Relaxed surfaces of TiZnN2 (P21)

Miller indices refer to the conventional cell with roughly a = 6.4 Å, b = 5.2 Å, c = 11.9 Å, beta = 107.4°. A slab's termination, or an adsorbate's site, needn't be the most stable one. Unless it was free, the lattice is the bulk crystal's, which may come from another functional.

A (001) slab (16 N, 8 Ti and 8 Zn atoms), relaxed in r2SCAN+rVV10:
32
Lattice="5.216 0 0 0 6.4424 0 0 0 24.2389" pbc="T T F"
N 0.516 0.316 7.449
Ti 2.573 3.466 7.411
N 0.765 3.412 7.455
Zn 2.384 0.205 7.768
Ti 0.053 1.823 8.286
N 3.156 4.958 8.255
Zn 5.169 5.06 8.326
N 3.255 1.918 8.372
N 0.685 1.732 10.188
Zn 2.544 5.007 10.226
Ti 2.626 1.834 10.254
N 0.539 5.059 10.286
Ti 0.004 0.144 11.142
N 3.273 0.273 11.087
N 3.162 3.354 11.233
Zn 5.206 3.41 11.203
Zn 2.598 0.144 13.036
N 0.554 0.2 13.006
Ti 2.612 3.41 13.097
N 0.665 3.281 13.151
Ti 0.018 1.72 13.985
N 3.147 4.938 13.953
Zn 5.152 4.989 14.012
N 3.293 1.822 14.051
N 0.647 1.636 15.867
Zn 2.561 4.936 15.913
Ti 2.661 1.731 15.953
N 0.548 5.038 15.984
Zn 4.992 3.349 16.471
N 3.373 0.142 16.783
Ti 5.181 0.088 16.828
N 3.124 3.238 16.79

A (10-2) slab (48 N, 24 Ti and 24 Zn atoms), relaxed in r2SCAN+rVV10:
96
Lattice="5.216 0 0 0 14.6909 0 0 0 29.6599" pbc="T T F"
Ti 2.591 4.369 7.414
N 0.743 4.507 7.463
N 3.108 2.787 8.013
N 0.608 7.648 8.068
Zn 5.016 3.004 8.295
Zn 2.501 7.599 8.345
N 3.298 5.791 8.592
Ti 0.07 5.938 8.567
N 0.518 10.786 8.581
Zn 2.379 10.849 8.922
Ti 0.008 9.159 9.126
Ti 2.591 14.052 9.235
N 3.265 9.116 9.32
N 0.769 14.071 9.34
Zn 5.157 12.257 9.773
N 3.147 12.413 9.761
N 0.528 2.355 9.949
Zn 2.516 2.471 9.912
N 0.68 5.606 10.363
N 3.273 0.616 10.536
Ti 0.046 0.687 10.507
Ti 2.605 5.545 10.483
N 0.692 8.887 11.04
N 3.146 3.922 11.143
Zn 5.157 3.864 11.146
Ti 2.632 8.774 11.099
N 3.154 7.033 11.601
Zn 5.209 7.022 11.663
N 0.518 11.885 11.711
Zn 2.528 12.012 11.685
N 3.275 10.138 12.341
Ti 0.044 10.244 12.298
Ti 2.634 0.348 12.382
N 0.67 0.467 12.371
Zn 2.588 3.579 12.996
Zn 5.142 13.286 13.01
N 3.127 13.401 12.977
N 0.551 3.555 13.066
N 0.529 6.671 13.527
N 3.286 1.713 13.632
Ti 0.026 1.822 13.617
Zn 2.535 6.76 13.558
Ti 5.215 5.038 14.177
Ti 2.646 9.887 14.199
N 0.675 9.979 14.157
N 3.277 4.998 14.299
Zn 5.145 8.109 14.786
N 3.127 8.24 14.763
N 0.519 12.958 14.897
Zn 2.537 13.089 14.873
N 0.669 1.509 15.361
Ti 2.607 1.469 15.483
N 3.283 11.219 15.503
Ti 0.038 11.311 15.461
Ti 2.634 4.685 16.042
N 0.678 4.794 16.028
Zn 5.143 14.438 16.102
N 3.137 14.527 16.132
N 3.16 2.952 16.594
Zn 5.196 2.928 16.664
N 0.519 7.798 16.683
Zn 2.534 7.912 16.65
N 3.278 6.041 17.289
Ti 0.026 6.159 17.277
N 0.667 11.06 17.319
Ti 2.652 10.954 17.362
N 3.126 9.314 17.949
Zn 5.136 9.186 17.974
Zn 2.601 14.176 17.997
N 0.546 14.165 18.059
N 0.538 2.586 18.517
Zn 2.549 2.643 18.514
N 3.3 12.311 18.62
Ti 0.024 12.425 18.561
N 0.665 5.891 19.124
Ti 5.213 0.962 19.177
Ti 2.654 5.82 19.153
N 3.288 0.901 19.296
Zn 5.124 4.036 19.748
N 3.136 4.153 19.711
N 0.539 8.786 19.899
Zn 2.549 8.941 19.887
N 3.377 7.127 20.32
N 0.657 12.082 20.34
Ti 5.199 7.146 20.425
Ti 2.616 12.039 20.534
Zn 4.987 10.349 20.738
Ti 2.678 0.569 21.093
N 0.69 0.716 21.068
N 3.126 10.412 21.078
Zn 5.109 13.599 21.315
Zn 2.408 3.503 21.365
N 0.5 3.72 21.647
N 3.216 13.55 21.592
N 3.351 2 22.197
Ti 5.199 2.138 22.246

A (10-1) slab (32 N, 16 Ti and 16 Zn atoms), relaxed in r2SCAN+rVV10:
64
Lattice="5.216 0 0 0 11.7091 0 0 0 26.6761" pbc="T T F"
N 3.043 1.096 7.642
N 0.833 7.54 7.638
Zn 2.611 8.172 7.792
N 3.497 9.87 8.027
Zn 0.004 9.1 8.254
Ti 4.172 11.684 8.372
N 0.602 4.535 8.529
Zn 2.5 4.802 8.689
Ti 0.102 6.346 8.797
N 3.369 6.545 8.949
N 0.41 1.41 9.201
Ti 2.309 1.63 9.184
Ti 5.105 3.227 9.67
N 3.171 3.318 9.812
Zn 2.582 10.081 9.875
N 0.605 9.991 10.007
N 3.224 0.239 10.2
N 0.747 6.983 10.649
Zn 0.049 0.117 10.725
Ti 2.707 6.938 10.696
Ti 0.122 8.722 11.242
N 3.361 8.7 11.277
N 0.626 3.69 11.413
Ti 2.545 3.783 11.595
N 3.175 5.596 11.921
Zn 0.008 5.558 12.01
Zn 2.664 0.708 12.207
N 0.661 0.588 12.475
N 3.171 2.526 12.814
Zn 5.173 2.441 12.854
N 0.758 9.248 13.046
Ti 2.726 9.226 13.049
Ti 0.118 11.014 13.627
N 3.366 10.992 13.63
Zn 2.565 6.09 13.822
N 0.563 6.004 13.862
N 3.269 7.943 14.201
Zn 0.056 7.823 14.469
Zn 2.616 2.973 14.666
N 0.567 2.935 14.755
Ti 5.153 4.748 15.081
N 3.234 4.84 15.263
N 0.753 11.539 15.399
Ti 2.73 11.518 15.434
N 3.355 1.548 16.027
Ti 0.099 1.592 15.98
Zn 2.657 8.414 15.951
N 0.616 8.292 16.476
N 3.213 10.248 16.669
Zn 5.19 10.159 16.801
N 0.563 5.212 16.864
Ti 2.497 5.304 17.006
Ti 4.917 6.901 17.492
N 3.018 7.121 17.475
N 0.761 1.985 17.727
Ti 2.71 2.185 17.879
Zn 5.108 3.729 17.987
N 3.21 3.996 18.148
Ti 1.564 8.556 18.304
Zn 2.612 11.14 18.422
N 0.889 10.37 18.649
Zn 0.003 0.359 18.884
N 3.441 0.991 19.038
N 0.435 7.435 19.034

A (10-3) slab (48 N, 24 Ti and 24 Zn atoms), relaxed in r2SCAN+rVV10:
96
Lattice="5.216 0 0 0 19.4306 0 0 0 25.6123" pbc="T T F"
N 0.566 2.577 7.385
N 3.362 0.746 7.533
Ti 5.209 0.834 7.47
Zn 2.484 2.475 7.647
N 0.516 16.369 7.822
Ti 5.209 14.689 7.978
N 3.352 14.653 8.109
Zn 2.414 16.371 8.187
N 0.513 10.924 8.271
Ti 0.009 9.23 8.437
N 0.512 5.552 8.614
N 3.373 9.194 8.577
Zn 2.406 10.891 8.637
Ti 5.212 3.83 8.767
N 0.676 0.041 9.028
N 3.26 3.729 8.952
Zn 2.375 5.508 9.008
Ti 2.623 19.412 9.16
Zn 5.142 17.581 9.303
N 3.158 17.661 9.409
Ti 2.657 13.88 9.709
N 0.675 13.999 9.684
Zn 5.139 12.029 9.845
N 3.152 12.136 9.896
N 0.694 8.537 10.14
Zn 5.146 6.569 10.23
Ti 2.673 8.421 10.171
N 3.161 6.671 10.313
N 0.685 3.068 10.535
N 3.146 1.129 10.643
Ti 2.633 2.94 10.589
Zn 5.202 1.097 10.674
N 0.549 16.81 11.134
Zn 2.594 16.86 11.139
Ti 0.03 14.992 11.249
N 3.292 14.889 11.287
N 0.531 11.246 11.6
Ti 0.043 9.509 11.726
Zn 2.547 11.371 11.667
N 3.291 9.401 11.785
N 0.526 5.779 11.988
Zn 2.535 5.886 12.048
Ti 0.045 4.038 12.122
N 3.281 3.909 12.153
N 0.536 0.269 12.372
Zn 2.541 0.354 12.462
Ti 0.005 17.953 12.601
N 3.284 17.89 12.746
N 0.676 14.254 12.866
Ti 2.613 14.191 13.011
N 3.144 12.444 13.24
Zn 5.149 12.359 13.15
Ti 2.653 8.675 13.49
N 0.673 8.804 13.459
Zn 5.143 6.827 13.564
N 3.134 6.934 13.625
N 0.683 3.312 13.827
Zn 5.155 1.342 13.945
Ti 2.651 3.203 13.887
N 3.139 1.466 14.012
N 0.684 17.255 14.325
Ti 2.638 17.152 14.363
N 3.157 15.334 14.478
Zn 5.202 15.283 14.473
Zn 2.594 11.616 14.938
Ti 0.025 9.773 15.024
N 0.538 11.584 14.969
N 3.293 9.645 15.077
N 0.553 6.042 15.299
Ti 0.065 4.292 15.441
Zn 2.538 6.144 15.382
N 3.302 4.176 15.473
N 0.544 0.577 15.716
Zn 2.531 0.684 15.767
N 3.283 18.145 15.929
Ti 0.049 18.263 15.903
N 0.55 14.482 16.203
Zn 2.534 14.562 16.309
Ti 0.015 12.732 16.453
Zn 4.983 7.205 16.604
N 3.284 12.672 16.585
N 0.652 8.984 16.66
Ti 2.604 8.883 16.846
Zn 5.014 1.822 16.975
N 0.765 3.519 17.035
N 3.12 7.161 16.998
Ti 2.617 3.483 17.175
N 3.121 1.789 17.341
Zn 5.022 15.772 17.426
N 0.744 17.491 17.503
Ti 2.601 17.454 17.635
N 3.124 15.775 17.79
Zn 5.092 10.238 17.966
Ti 2.601 11.879 18.143
N 0.754 11.967 18.079
N 3.174 10.136 18.227

A (101) slab (48 N, 24 Ti and 24 Zn atoms), relaxed in r2SCAN+rVV10:
96
Lattice="5.216 0 0 0 15.1224 0 0 0 30.2951" pbc="T T F"
Zn 0.419 14.056 7.732
N 0.274 0.703 7.997
Zn 0.468 10.572 8.282
N 0.327 12.354 8.384
N 3.189 7.016 8.454
Zn 5.066 7.129 8.709
Ti 0.026 3.846 9.058
N 0.6 8.916 9.056
N 3.417 3.886 9.225
Zn 2.529 8.574 9.281
N 0.685 5.528 9.524
Ti 2.672 5.683 9.619
Ti 5.204 0.798 9.728
N 3.261 0.785 10.035
Ti 5.197 12.63 10.231
N 0.655 2.6 10.301
Ti 2.656 2.527 10.423
N 3.309 12.631 10.531
N 0.626 14.34 10.805
Ti 5.207 9.344 10.858
N 3.298 9.463 10.88
Ti 2.621 14.405 10.991
N 0.651 11.12 11.325
N 3.118 6.139 11.395
Zn 5.115 6.058 11.488
Ti 2.633 11.163 11.492
Zn 2.588 7.875 12.102
N 0.532 7.981 12.064
N 3.095 2.884 12.159
Zn 5.098 2.895 12.235
Zn 2.516 4.709 12.657
N 3.073 14.698 12.733
N 0.497 4.716 12.807
Zn 5.086 14.693 12.781
Zn 2.5 1.381 13.306
N 3.108 11.392 13.307
Zn 5.147 11.461 13.334
N 0.476 1.383 13.408
Ti 0.008 8.242 13.898
Zn 2.491 13.261 13.941
N 3.273 8.256 14.014
N 0.482 13.209 14.008
Ti 0.021 4.992 14.528
N 0.633 9.914 14.476
N 3.267 5.019 14.642
Ti 2.574 10.038 14.568
N 0.651 6.79 15.021
Ti 0.019 1.721 15.119
Ti 2.627 6.796 15.176
N 3.259 1.727 15.274
N 0.659 3.498 15.653
Ti 5.182 13.601 15.727
Ti 2.629 3.525 15.767
N 3.241 13.725 15.819
N 0.665 0.261 16.281
N 3.09 10.43 16.287
Ti 2.616 0.275 16.397
Zn 5.099 10.379 16.354
N 3.084 7.134 16.887
Zn 5.108 7.136 16.989
N 0.5 12.248 16.988
Zn 2.539 12.178 16.961
N 3.105 3.801 17.488
Zn 2.478 8.947 17.514
Zn 5.124 3.809 17.639
N 0.465 8.941 17.562
N 0.487 5.633 18.136
Zn 2.49 5.622 18.06
N 3.14 0.536 18.231
Zn 5.196 0.642 18.193
Zn 2.507 2.459 18.807
Ti 0.025 12.476 18.804
N 0.51 2.378 18.9
N 3.259 12.52 18.97
Ti 0.013 9.235 19.304
N 0.69 14.176 19.415
Ti 2.599 14.295 19.437
N 3.234 9.299 19.49
N 0.701 11.008 19.764
Ti 0.048 5.991 19.873
N 3.263 5.917 19.994
Ti 2.589 11.01 20.064
N 0.653 7.732 20.26
Ti 2.596 7.719 20.567
Ti 0.064 2.834 20.676
N 3.293 2.989 20.771
Zn 5.137 15.065 21.014
N 0.809 4.631 21.07
Ti 2.634 4.671 21.238
N 3.208 14.724 21.239
Zn 2.458 1.388 21.586
N 0.581 1.501 21.841
N 2.935 11.286 21.911
Zn 3.076 13.068 22.013
N 2.882 7.814 22.298
Zn 3.027 9.584 22.563

A (201) slab (64 N, 32 Ti and 32 Zn atoms), relaxed in r2SCAN+rVV10:
128
Lattice="5.216 0 0 0 26.432 0 0 0 27.5154" pbc="T T F"
N 0.388 6.949 7.044
N 0.358 8.076 7.1
N 0.151 14.044 7.839
Ti 0.091 12.723 9.027
Ti 0.165 5.828 9.11
Ti 0.155 9.1 9.146
Ti 0.02 15.457 9.093
N 3.56 5.888 9.259
N 3.533 9.073 9.31
N 3.185 18.995 9.266
Zn 4.221 2.03 9.423
N 3.4 12.45 9.429
N 3.389 15.621 9.446
Zn 5.092 18.919 9.439
Zn 4.521 22.265 9.529
Zn 4.408 25.474 9.541
Zn 2.167 0.082 9.622
N 0.813 10.72 9.723
N 0.726 17.198 9.849
Zn 2.308 23.457 9.77
Zn 2.813 4.019 9.869
N 0.857 7.473 9.945
Zn 2.463 20.66 9.92
N 0.36 0.684 9.973
N 0.799 4.362 10.006
Ti 2.646 17.371 10.017
N 0.384 23.917 10.026
Ti 2.847 7.433 10.095
Ti 2.793 10.796 10.057
N 0.465 20.722 10.053
N 0.678 14.041 10.308
Ti 2.686 14.062 10.268
Ti 0.111 0.806 11.849
Ti 0.173 4.165 11.81
N 3.189 10.743 11.842
Zn 5.167 17.282 11.802
N 3.285 7.366 11.913
N 3.163 17.399 11.857
Ti 0.014 20.664 11.882
Ti 0.068 23.931 11.889
N 3.427 0.816 12.023
N 3.441 4.155 11.952
Zn 0.112 7.398 11.986
Zn 5.19 10.729 11.972
N 3.165 14.047 12.05
N 3.308 20.792 11.985
N 3.358 23.919 12.021
Zn 5.154 14.035 12.151
N 0.778 2.502 12.599
N 0.741 25.593 12.648
Zn 2.612 19.017 12.745
N 0.717 22.316 12.729
Ti 2.765 2.493 12.77
N 0.801 5.664 12.786
Zn 2.642 9.119 12.816
Zn 2.572 15.775 12.787
N 0.567 19.076 12.796
Ti 2.729 25.588 12.821
Ti 2.74 5.767 12.867
N 0.635 9.055 12.873
Zn 2.587 12.363 12.853
Ti 2.682 22.305 12.89
N 0.573 12.307 12.994
N 0.554 15.768 12.963
N 3.181 2.56 14.521
N 3.243 5.813 14.642
Ti 0.132 9.1 14.648
Ti 0.074 18.994 14.626
N 3.162 25.531 14.553
Zn 5.195 2.504 14.662
Zn 0.034 5.748 14.699
N 3.409 9.204 14.73
Ti 0.157 12.374 14.746
Ti 0.121 15.711 14.694
N 3.175 22.224 14.719
Zn 5.18 25.524 14.728
N 3.325 18.984 14.787
Zn 0.004 22.282 14.77
N 3.386 12.365 14.916
N 3.349 15.706 14.867
Zn 2.545 0.833 15.364
N 0.557 0.82 15.466
Zn 2.582 4.138 15.543
Zn 2.72 7.469 15.53
N 0.819 14.051 15.493
N 0.75 17.381 15.494
N 0.7 20.508 15.53
N 0.677 7.501 15.603
N 0.833 10.712 15.563
Ti 2.676 17.368 15.627
Ti 2.622 20.636 15.634
N 0.581 4.125 15.673
Ti 2.781 10.702 15.706
Ti 2.719 14.061 15.667
N 0.555 23.901 15.659
Zn 2.559 24.017 15.714
Ti 0.078 0.805 17.248
N 3.286 0.827 17.208
Ti 0.239 7.434 17.421
Ti 0.185 4.072 17.458
N 3.407 10.506 17.51
N 2.968 14.184 17.543
N 2.992 17.382 17.489
N 3.073 20.577 17.462
Ti 0.038 23.928 17.498
N 3.465 7.395 17.57
Zn 0.205 10.849 17.647
Zn 5.071 20.639 17.596
Zn 4.916 17.843 17.746
N 3.334 24.101 17.667
N 3.421 4.147 17.793
Zn 4.775 14.785 17.893
Zn 1.8 15.826 17.974
Zn 1.913 19.034 17.986
N 0.792 2.418 18.086
Zn 1.613 12.838 18.092
Zn 2.484 22.381 18.076
N 0.781 25.678 18.069
N 0.925 5.794 18.205
N 0.577 22.305 18.25
N 0.952 8.98 18.256
Ti 2.763 5.767 18.37
Ti 2.773 9.039 18.405
Ti 2.628 25.842 18.422
Ti 2.699 2.144 18.488
N 2.759 0.823 19.676
N 2.966 6.791 20.415
N 2.996 7.919 20.472

A (20-3) slab (64 N, 32 Ti and 32 Zn atoms), relaxed in r2SCAN+rVV10:
128
Lattice="5.216 0 0 0 25.7749 0 0 0 24.3696" pbc="T T F"
N 0.764 5.638 7.414
N 0.514 2.337 7.549
Ti 2.521 5.621 7.481
Ti 2.578 8.913 7.474
N 0.784 8.968 7.488
N 0.516 12.044 7.496
Ti 2.591 15.302 7.486
N 0.775 15.38 7.526
N 0.507 21.698 7.451
N 0.759 25.044 7.543
Ti 2.568 25.003 7.491
N 0.594 18.528 7.559
Zn 2.379 12.15 7.832
Zn 2.482 18.562 7.839
Zn 2.363 21.832 7.787
Zn 2.377 2.48 7.886
N 3.167 7.329 8.21
Zn 5.152 4.074 8.309
Zn 0.02 7.244 8.311
Ti 0.061 10.541 8.345
Ti 0 20.216 8.308
Zn 5.15 23.378 8.342
N 3.144 23.506 8.331
Ti 0.043 0.843 8.391
N 3.156 4.147 8.411
N 3.268 10.45 8.418
Zn 5.17 13.727 8.391
N 3.158 13.821 8.355
N 3.295 16.844 8.424
Ti 0.076 16.945 8.383
N 3.247 0.759 8.475
N 3.259 20.215 8.51
N 0.527 7.249 10.242
N 0.682 10.622 10.245
N 0.69 16.971 10.203
N 0.692 20.311 10.235
N 0.668 0.947 10.306
Zn 2.584 4.134 10.326
Zn 2.521 7.338 10.263
Ti 2.64 10.512 10.317
N 0.533 13.69 10.343
Zn 2.541 13.823 10.338
Ti 2.609 16.938 10.333
Ti 2.63 20.213 10.32
N 0.514 23.376 10.319
Zn 2.523 23.495 10.281
Ti 2.625 0.826 10.362
N 0.546 4.103 10.382
N 3.165 18.603 11.149
Ti 5.21 5.766 11.189
Zn 5.154 8.895 11.196
N 3.134 9.009 11.166
Ti 0.039 12.191 11.225
Zn 5.167 15.379 11.24
Zn 5.215 18.606 11.202
Ti 0.041 21.884 11.206
N 3.278 2.415 11.306
Ti 0.024 2.521 11.26
N 3.271 5.767 11.32
N 3.281 12.103 11.284
N 3.159 15.462 11.272
N 3.274 21.783 11.275
Zn 5.144 25.034 11.278
N 3.13 25.107 11.256
N 0.663 2.54 13.05
Ti 2.632 5.785 13.11
N 0.67 5.892 13.064
N 0.522 8.974 13.114
Zn 2.536 9.047 13.092
N 0.666 12.298 13.095
N 0.551 18.62 13.098
Zn 2.559 18.702 13.129
Ti 2.647 21.89 13.145
N 0.673 21.978 13.086
Ti 2.602 2.54 13.181
Ti 2.649 12.197 13.163
N 0.557 15.478 13.221
Zn 2.607 15.475 13.167
N 0.526 25.072 13.204
Zn 2.546 25.186 13.174
N 3.154 4.203 13.987
Zn 5.192 4.172 14.044
Ti 0.017 7.481 14.007
Ti 0.022 13.868 14.049
Ti 0.001 17.144 14.036
Zn 5.149 20.258 14.032
N 3.141 20.391 14.026
Zn 5.129 0.969 14.107
N 3.135 1.057 14.128
N 3.276 7.359 14.064
Zn 5.131 10.587 14.089
N 3.122 10.705 14.051
N 3.3 13.77 14.134
N 3.29 23.459 14.125
Ti 0.032 23.569 14.052
N 3.298 17.11 14.167
N 0.639 7.547 15.895
N 0.651 13.866 15.86
N 0.687 17.237 15.946
N 0.548 4.159 15.959
Ti 2.651 7.463 15.979
N 0.536 10.575 16.039
Zn 2.542 10.703 16.027
Ti 2.684 17.136 15.987
N 0.55 20.26 16.015
Zn 2.562 20.354 15.978
Ti 2.669 23.541 16.024
N 0.66 23.631 15.952
Zn 2.628 1.063 16.058
Zn 2.544 4.233 16.06
Ti 2.608 13.865 16.062
N 0.559 0.977 16.159
Zn 4.985 5.826 16.484
Zn 5.09 15.519 16.531
Zn 4.987 21.931 16.537
Zn 4.971 12.249 16.582
N 3.122 5.969 16.821
N 3.367 9.038 16.826
N 3.202 15.553 16.81
N 3.383 18.701 16.843
Ti 5.129 2.685 16.889
Ti 5.176 9.079 16.879
N 3.115 12.383 16.918
Ti 5.199 18.779 16.883
N 3.124 22.037 16.874
N 3.392 25.113 16.881
Ti 5.186 25.168 16.896
N 3.372 2.668 16.955

A (211) slab (80 N, 40 Ti and 40 Zn atoms), relaxed in r2SCAN+rVV10 with the first 56 atoms held:
160
Lattice="12.261 0 0 2.5706 12.7275 0 0 0 26.9178" pbc="T T F"
N 3.808 1.932 12.184
N 10.14 1.996 12.237
N 2.906 5.098 12.175
N 9.22 5.213 12.242
N 2.217 8.26 12.237
N 8.161 8.395 12.235
N 7.284 11.463 12.202
N 13.622 11.517 12.276
N 6.991 2.828 12.521
N 6.087 6.072 12.587
N 11.371 9.126 12.568
N 10.484 12.351 12.555
N 0.805 2.808 12.74
N 12.19 5.876 12.707
N 5.165 9.168 12.778
N 4.28 12.339 12.759
Zn 8.378 1.497 13.082
Zn 7.495 4.668 13.113
Zn 12.708 7.811 13.149
Zn 11.855 10.995 13.104
Ti 2.18 1.472 13.202
Ti 1.285 4.658 13.184
Ti 6.576 7.837 13.212
Ti 5.658 11.013 13.233
Ti 10.476 5.512 13.547
Ti 11.334 2.319 13.558
Zn 5.329 2.391 13.582
Zn 4.385 5.549 13.587
Ti 3.456 8.677 13.602
Zn 9.683 8.716 13.576
Ti 2.552 11.86 13.589
Zn 8.819 11.892 13.597
N 11.632 0.691 14.627
N 10.729 3.857 14.618
N 2.846 10.222 14.646
N 5.702 0.755 14.68
N 4.782 3.972 14.685
N 10.04 7.018 14.681
N 3.723 7.154 14.679
N 9.184 10.276 14.72
N 2.554 1.586 14.965
N 1.649 4.83 15.03
N 6.933 7.884 15.012
N 6.046 11.11 14.999
N 8.628 1.567 15.184
N 7.752 4.635 15.151
N 12.988 7.926 15.221
N 12.103 11.098 15.203
Zn 3.94 0.255 15.526
Zn 7.417 9.753 15.548
Ti 10.003 0.231 15.645
Zn 3.057 3.427 15.556
Ti 9.108 3.416 15.628
Zn 8.27 6.57 15.593
Ti 2.138 6.596 15.655
Ti 13.481 9.771 15.677
Zn 7.474 9.608 6.867
N 5.989 3.198 7.015
N 7.272 11.419 6.955
N 3.288 5.64 7.195
Zn 4.826 4.728 7.298
Zn 3.483 7.503 7.337
Zn 8.983 11.875 7.28
N 6.846 2.575 7.602
N 7.677 7.934 7.578
N 1.988 8.761 7.635
N 10.736 12.241 7.619
N 4.792 9.009 7.673
N 10.051 1.971 7.82
N 8.843 5.048 7.835
N 13.898 11.698 7.958
Ti 3.093 10.061 8.122
Ti 8.367 1.261 8.362
Ti 12.167 11.206 8.495
Ti 9.96 3.685 8.644
Ti 7.25 4.395 8.56
Ti 8.759 6.83 8.573
Ti 11.199 0.66 8.696
Zn 2.276 5.105 8.701
Ti 6.017 8.084 8.67
Zn 6.464 11.248 8.685
Zn 13.159 8.101 8.997
Zn 2.296 1.523 9.404
N 7.224 6.226 9.641
N 9.499 0.063 9.73
N 8.331 3.119 9.735
N 2.299 3.393 9.767
N 12.279 9.712 9.753
N 5.808 12.664 9.846
N 11.223 4.098 9.931
N 1.312 6.437 9.878
N 10.177 7.329 9.911
N 6.512 9.529 9.86
N 0.284 0.991 9.99
N 3.319 10.299 10.023
N 4.438 7.152 10.229
N 6.268 0.773 10.341
N 5.351 3.978 10.253
N 9.527 10.456 10.431
Zn 11.696 5.957 10.464
Zn 12.66 2.944 10.585
Zn 3.914 12.062 10.612
Ti 5.703 5.857 10.74
Ti 10.807 9.038 10.733
Ti 6.697 2.628 10.757
Zn 4.693 9.159 10.777
Ti 10.228 12.209 10.759
Zn 13.921 9.968 11.034
Ti 4.505 0.358 11.126
Ti 3.582 3.582 11.083
Ti 2.68 6.786 11.086
Ti 7.841 9.91 11.131
Zn 9.697 3.621 11.242
Zn 8.732 6.781 11.235
Zn 10.767 0.428 11.28
Ti 6.869 1.091 16.037
Ti 10.329 10.587 16.047
Ti 5.997 4.299 16.071
Zn 12.261 4.274 16.121
Ti 11.266 7.369 16.117
Zn 1.1 1.196 16.249
Zn 5.312 7.472 16.156
Zn 4.568 10.718 16.263
N 10.749 8.946 17.107
N 9.843 12.211 17.07
N 6.443 2.663 17.198
N 4.485 0.41 17.427
N 12.79 2.786 17.352
N 3.622 3.451 17.405
N 5.696 5.774 17.374
N 11.555 5.899 17.361
N 2.529 6.806 17.441
N 4.946 9.078 17.414
N 4.038 12.307 17.42
N 10.39 0.325 17.494
N 9.618 3.498 17.453
N 8.787 6.701 17.466
N 7.994 9.928 17.452
N 13.877 9.921 17.513
Zn 11.047 2.131 17.72
Zn 3.091 8.627 17.727
Zn 14.481 11.789 17.727
Zn 3.768 5.399 18.125
Ti 9.035 8.484 18.141
Ti 8.167 11.733 18.117
Ti 4.651 2.199 18.179
Ti 9.827 5.213 18.194
Zn 13.232 5.883 18.346
Zn 7.77 3.426 18.355
Zn 12.086 9.845 18.412
Zn 11.394 12.186 18.424
Ti 2.036 3.162 18.578
Ti 7.207 6.317 18.571
Ti 6.403 9.509 18.555
Ti 5.52 12.705 18.586
N 3.172 1.705 19.334
N 7.459 8.088 19.274
N 6.603 11.274 19.257
N 2.112 4.77 19.365
N 8.245 4.997 19.368
